Relaxed surfaces of Mn4Co5Ga (P4/mmm)

Miller indices refer to the conventional cell with roughly a = 2.9 Å, c = 14.2 Å. A slab's termination, or an adsorbate's site, needn't be the most stable one. Unless it was free, the lattice is the bulk crystal's, which may come from another functional.

A (001) slab with H added as an adsorbate (Co40Ga8HMn32, net moment 0.3 μB), relaxed in RPBE with the first 70 atoms held:
81
Lattice="5.805 0 0 0 5.805 0 0 0 42.9067" pbc="T T F"
Ga 0 0 6.079
Ga 2.902 0 6.079
Co 1.451 1.569 7.357
Co 4.354 1.569 7.357
Co 1.451 4.236 7.357
Co 4.354 4.236 7.357
Mn 0 0 8.725
Mn 2.902 0 8.725
Mn 0 2.902 8.793
Mn 2.902 2.902 8.793
Co 1.451 1.444 10.186
Co 4.354 1.444 10.186
Co 1.451 4.361 10.186
Co 4.354 4.361 10.186
Mn 0 0 11.619
Mn 2.902 0 11.619
Mn 0 2.902 11.62
Mn 2.902 2.902 11.62
Co 1.451 1.452 13.047
Co 4.354 1.452 13.047
Co 1.451 4.353 13.047
Co 4.354 4.353 13.047
Mn 0 0 14.478
Mn 2.902 0 14.478
Mn 0 2.902 14.478
Mn 2.902 2.902 14.478
Co 1.451 1.452 15.904
Co 4.354 1.452 15.904
Co 1.451 4.353 15.904
Co 4.354 4.353 15.904
Mn 0 0 17.336
Mn 2.902 0 17.336
Mn 0 2.902 17.334
Mn 2.902 2.902 17.334
Co 1.451 1.452 18.748
Co 4.354 1.452 18.748
Co 1.451 4.353 18.748
Co 4.354 4.353 18.748
Ga 0 0 20.202
Ga 2.902 0 20.202
Ga 0 2.902 20.204
Ga 2.902 2.902 20.204
Co 1.451 1.45 21.659
Co 4.354 1.45 21.659
Co 1.451 4.355 21.659
Co 4.354 4.355 21.659
Mn 0 0 23.072
Mn 2.902 0 23.072
Mn 0 2.902 23.071
Mn 2.902 2.902 23.071
Co 1.451 1.451 24.502
Co 4.354 1.451 24.502
Co 1.451 4.354 24.502
Co 4.354 4.354 24.502
Mn 0 0 25.929
Mn 2.902 0 25.929
Mn 0 2.902 25.928
Mn 2.902 2.902 25.928
Co 1.451 1.45 27.359
Co 4.354 1.45 27.359
Co 1.451 4.355 27.359
Co 4.354 4.355 27.359
Mn 0 0 28.786
Mn 2.902 0 28.786
Mn 0 2.902 28.787
Mn 2.902 2.902 28.787
Co 1.451 1.459 30.22
Co 4.354 1.459 30.22
Co 1.451 4.346 30.22
Co 4.354 4.346 30.22
Mn 0 0.002 31.589
Mn 2.902 5.804 31.628
Mn 0 2.901 31.676
Mn 2.902 2.903 31.697
Co 1.426 1.339 33.079
Co 4.379 1.339 33.079
Co 1.418 4.467 33.083
Co 4.387 4.467 33.083
H 0 5.77 33.403
Ga 2.902 2.905 34.332
Ga 0 2.896 34.374

A (001) slab with H added as an adsorbate (Co40Ga8HMn32, net moment 0.1 μB), relaxed in RPBE with the first 70 atoms held:
81
Lattice="5.805 0 0 0 5.805 0 0 0 42.9067" pbc="T T F"
Ga 0 0 6.079
Ga 2.902 0 6.079
Co 1.451 1.569 7.357
Co 4.354 1.569 7.357
Co 1.451 4.236 7.357
Co 4.354 4.236 7.357
Mn 0 0 8.725
Mn 2.902 0 8.725
Mn 0 2.902 8.793
Mn 2.902 2.902 8.793
Co 1.451 1.444 10.186
Co 4.354 1.444 10.186
Co 1.451 4.361 10.186
Co 4.354 4.361 10.186
Mn 0 0 11.619
Mn 2.902 0 11.619
Mn 0 2.902 11.62
Mn 2.902 2.902 11.62
Co 1.451 1.452 13.047
Co 4.354 1.452 13.047
Co 1.451 4.353 13.047
Co 4.354 4.353 13.047
Mn 0 0 14.478
Mn 2.902 0 14.478
Mn 0 2.902 14.478
Mn 2.902 2.902 14.478
Co 1.451 1.452 15.904
Co 4.354 1.452 15.904
Co 1.451 4.353 15.904
Co 4.354 4.353 15.904
Mn 0 0 17.336
Mn 2.902 0 17.336
Mn 0 2.902 17.334
Mn 2.902 2.902 17.334
Co 1.451 1.452 18.748
Co 4.354 1.452 18.748
Co 1.451 4.353 18.748
Co 4.354 4.353 18.748
Ga 0 0 20.202
Ga 2.902 0 20.202
Ga 0 2.902 20.204
Ga 2.902 2.902 20.204
Co 1.451 1.45 21.659
Co 4.354 1.45 21.659
Co 1.451 4.355 21.659
Co 4.354 4.355 21.659
Mn 0 0 23.072
Mn 2.902 0 23.072
Mn 0 2.902 23.071
Mn 2.902 2.902 23.071
Co 1.451 1.451 24.502
Co 4.354 1.451 24.502
Co 1.451 4.354 24.502
Co 4.354 4.354 24.502
Mn 0 0 25.929
Mn 2.902 0 25.929
Mn 0 2.902 25.928
Mn 2.902 2.902 25.928
Co 1.451 1.45 27.359
Co 4.354 1.45 27.359
Co 1.451 4.355 27.359
Co 4.354 4.355 27.359
Mn 0 0 28.786
Mn 2.902 0 28.786
Mn 0 2.902 28.787
Mn 2.902 2.902 28.787
Co 1.451 1.459 30.22
Co 4.354 1.459 30.22
Co 1.451 4.346 30.22
Co 4.354 4.346 30.22
Mn 2.904 0 31.62
Mn 5.803 0 31.62
Mn 2.905 2.902 31.676
Mn 5.803 2.902 31.676
Co 4.354 1.365 33.029
Co 4.354 4.44 33.029
Co 1.451 1.335 33.103
Co 1.451 4.47 33.103
H 1.451 0 34.054
Ga 0.005 2.902 34.34
Ga 2.897 2.902 34.34

A (001) slab with OH added as an adsorbate (Co40Ga8HMn32O, net moment 1.6 μB), relaxed in RPBE with the first 70 atoms held:
82
Lattice="5.805 0 0 0 5.805 0 0 0 42.9067" pbc="T T F"
Ga 0 0 6.079
Ga 2.902 0 6.079
Co 1.451 1.569 7.357
Co 4.354 1.569 7.357
Co 1.451 4.236 7.357
Co 4.354 4.236 7.357
Mn 0 0 8.725
Mn 2.902 0 8.725
Mn 0 2.902 8.793
Mn 2.902 2.902 8.793
Co 1.451 1.444 10.186
Co 4.354 1.444 10.186
Co 1.451 4.361 10.186
Co 4.354 4.361 10.186
Mn 0 0 11.619
Mn 2.902 0 11.619
Mn 0 2.902 11.62
Mn 2.902 2.902 11.62
Co 1.451 1.452 13.047
Co 4.354 1.452 13.047
Co 1.451 4.353 13.047
Co 4.354 4.353 13.047
Mn 0 0 14.478
Mn 2.902 0 14.478
Mn 0 2.902 14.478
Mn 2.902 2.902 14.478
Co 1.451 1.452 15.904
Co 4.354 1.452 15.904
Co 1.451 4.353 15.904
Co 4.354 4.353 15.904
Mn 0 0 17.336
Mn 2.902 0 17.336
Mn 0 2.902 17.334
Mn 2.902 2.902 17.334
Co 1.451 1.452 18.748
Co 4.354 1.452 18.748
Co 1.451 4.353 18.748
Co 4.354 4.353 18.748
Ga 0 0 20.202
Ga 2.902 0 20.202
Ga 0 2.902 20.204
Ga 2.902 2.902 20.204
Co 1.451 1.45 21.659
Co 4.354 1.45 21.659
Co 1.451 4.355 21.659
Co 4.354 4.355 21.659
Mn 0 0 23.072
Mn 2.902 0 23.072
Mn 0 2.902 23.071
Mn 2.902 2.902 23.071
Co 1.451 1.451 24.502
Co 4.354 1.451 24.502
Co 1.451 4.354 24.502
Co 4.354 4.354 24.502
Mn 0 0 25.929
Mn 2.902 0 25.929
Mn 0 2.902 25.928
Mn 2.902 2.902 25.928
Co 1.451 1.45 27.359
Co 4.354 1.45 27.359
Co 1.451 4.355 27.359
Co 4.354 4.355 27.359
Mn 0 0 28.786
Mn 2.902 0 28.786
Mn 0 2.902 28.787
Mn 2.902 2.902 28.787
Co 1.451 1.459 30.22
Co 4.354 1.459 30.22
Co 1.451 4.346 30.22
Co 4.354 4.346 30.22
Mn 2.912 5.804 31.601
Mn 5.795 5.804 31.6
Mn 2.904 2.903 31.712
Mn 5.802 2.903 31.711
Co 1.448 1.33 33.012
Co 1.448 4.467 33.024
Co 4.355 1.207 33.198
Co 4.354 4.601 33.201
Ga 0 2.904 34.39
Ga 2.899 2.904 34.389
O 1.451 2.833 35.892
H 1.451 1.996 36.394

A (001) slab with OH added as an adsorbate (Co40Ga8HMn32O, net moment 0.5 μB), relaxed in RPBE with the first 70 atoms held:
82
Lattice="5.805 0 0 0 5.805 0 0 0 42.9067" pbc="T T F"
Ga 0 0 6.079
Ga 2.902 0 6.079
Co 1.451 1.569 7.357
Co 4.354 1.569 7.357
Co 1.451 4.236 7.357
Co 4.354 4.236 7.357
Mn 0 0 8.725
Mn 2.902 0 8.725
Mn 0 2.902 8.793
Mn 2.902 2.902 8.793
Co 1.451 1.444 10.186
Co 4.354 1.444 10.186
Co 1.451 4.361 10.186
Co 4.354 4.361 10.186
Mn 0 0 11.619
Mn 2.902 0 11.619
Mn 0 2.902 11.62
Mn 2.902 2.902 11.62
Co 1.451 1.452 13.047
Co 4.354 1.452 13.047
Co 1.451 4.353 13.047
Co 4.354 4.353 13.047
Mn 0 0 14.478
Mn 2.902 0 14.478
Mn 0 2.902 14.478
Mn 2.902 2.902 14.478
Co 1.451 1.452 15.904
Co 4.354 1.452 15.904
Co 1.451 4.353 15.904
Co 4.354 4.353 15.904
Mn 0 0 17.336
Mn 2.902 0 17.336
Mn 0 2.902 17.334
Mn 2.902 2.902 17.334
Co 1.451 1.452 18.748
Co 4.354 1.452 18.748
Co 1.451 4.353 18.748
Co 4.354 4.353 18.748
Ga 0 0 20.202
Ga 2.902 0 20.202
Ga 0 2.902 20.204
Ga 2.902 2.902 20.204
Co 1.451 1.45 21.659
Co 4.354 1.45 21.659
Co 1.451 4.355 21.659
Co 4.354 4.355 21.659
Mn 0 0 23.072
Mn 2.902 0 23.072
Mn 0 2.902 23.071
Mn 2.902 2.902 23.071
Co 1.451 1.451 24.502
Co 4.354 1.451 24.502
Co 1.451 4.354 24.502
Co 4.354 4.354 24.502
Mn 0 0 25.929
Mn 2.902 0 25.929
Mn 0 2.902 25.928
Mn 2.902 2.902 25.928
Co 1.451 1.45 27.359
Co 4.354 1.45 27.359
Co 1.451 4.355 27.359
Co 4.354 4.355 27.359
Mn 0 0 28.786
Mn 2.902 0 28.786
Mn 0 2.902 28.787
Mn 2.902 2.902 28.787
Co 1.451 1.459 30.22
Co 4.354 1.459 30.22
Co 1.451 4.346 30.22
Co 4.354 4.346 30.22
Mn 2.903 0 31.614
Mn 5.803 5.804 31.603
Mn 0.001 2.903 31.724
Mn 2.901 2.902 31.667
Co 4.37 1.328 33.049
Co 1.429 1.308 33.064
Co 1.433 4.497 33.063
Co 4.368 4.473 33.05
Ga 2.896 2.901 34.265
Ga 0.01 2.909 34.464
O 5.521 2.873 36.284
H 0.53 2.772 36.806

A (001) slab with OH added as an adsorbate (Co40Ga8HMn32O), relaxed in RPBE with the first 70 atoms held:
82
Lattice="5.805 0 0 0 5.805 0 0 0 42.9067" pbc="T T F"
Ga 0 0 6.079
Ga 2.902 0 6.079
Co 1.451 1.569 7.357
Co 4.354 1.569 7.357
Co 1.451 4.236 7.357
Co 4.354 4.236 7.357
Mn 0 0 8.725
Mn 2.902 0 8.725
Mn 0 2.902 8.793
Mn 2.902 2.902 8.793
Co 1.451 1.444 10.186
Co 4.354 1.444 10.186
Co 1.451 4.361 10.186
Co 4.354 4.361 10.186
Mn 0 0 11.619
Mn 2.902 0 11.619
Mn 0 2.902 11.62
Mn 2.902 2.902 11.62
Co 1.451 1.452 13.047
Co 4.354 1.452 13.047
Co 1.451 4.353 13.047
Co 4.354 4.353 13.047
Mn 0 0 14.478
Mn 2.902 0 14.478
Mn 0 2.902 14.478
Mn 2.902 2.902 14.478
Co 1.451 1.452 15.904
Co 4.354 1.452 15.904
Co 1.451 4.353 15.904
Co 4.354 4.353 15.904
Mn 0 0 17.336
Mn 2.902 0 17.336
Mn 0 2.902 17.334
Mn 2.902 2.902 17.334
Co 1.451 1.452 18.748
Co 4.354 1.452 18.748
Co 1.451 4.353 18.748
Co 4.354 4.353 18.748
Ga 0 0 20.202
Ga 2.902 0 20.202
Ga 0 2.902 20.204
Ga 2.902 2.902 20.204
Co 1.451 1.45 21.659
Co 4.354 1.45 21.659
Co 1.451 4.355 21.659
Co 4.354 4.355 21.659
Mn 0 0 23.072
Mn 2.902 0 23.072
Mn 0 2.902 23.071
Mn 2.902 2.902 23.071
Co 1.451 1.451 24.502
Co 4.354 1.451 24.502
Co 1.451 4.354 24.502
Co 4.354 4.354 24.502
Mn 0 0 25.929
Mn 2.902 0 25.929
Mn 0 2.902 25.928
Mn 2.902 2.902 25.928
Co 1.451 1.45 27.359
Co 4.354 1.45 27.359
Co 1.451 4.355 27.359
Co 4.354 4.355 27.359
Mn 0 0 28.786
Mn 2.902 0 28.786
Mn 0 2.902 28.787
Mn 2.902 2.902 28.787
Co 1.451 1.459 30.22
Co 4.354 1.459 30.22
Co 1.451 4.346 30.22
Co 4.354 4.346 30.22
Mn 0.008 0 31.603
Mn 2.898 0 31.607
Mn 0.017 2.902 31.684
Mn 2.884 2.902 31.685
Co 4.363 1.346 32.983
Co 4.363 4.459 32.983
Co 1.448 1.321 33.182
Co 1.448 4.484 33.182
Ga 2.97 2.902 34.326
Ga 5.742 2.902 34.343
O 1.486 0 34.655
H 2.393 0 35.007
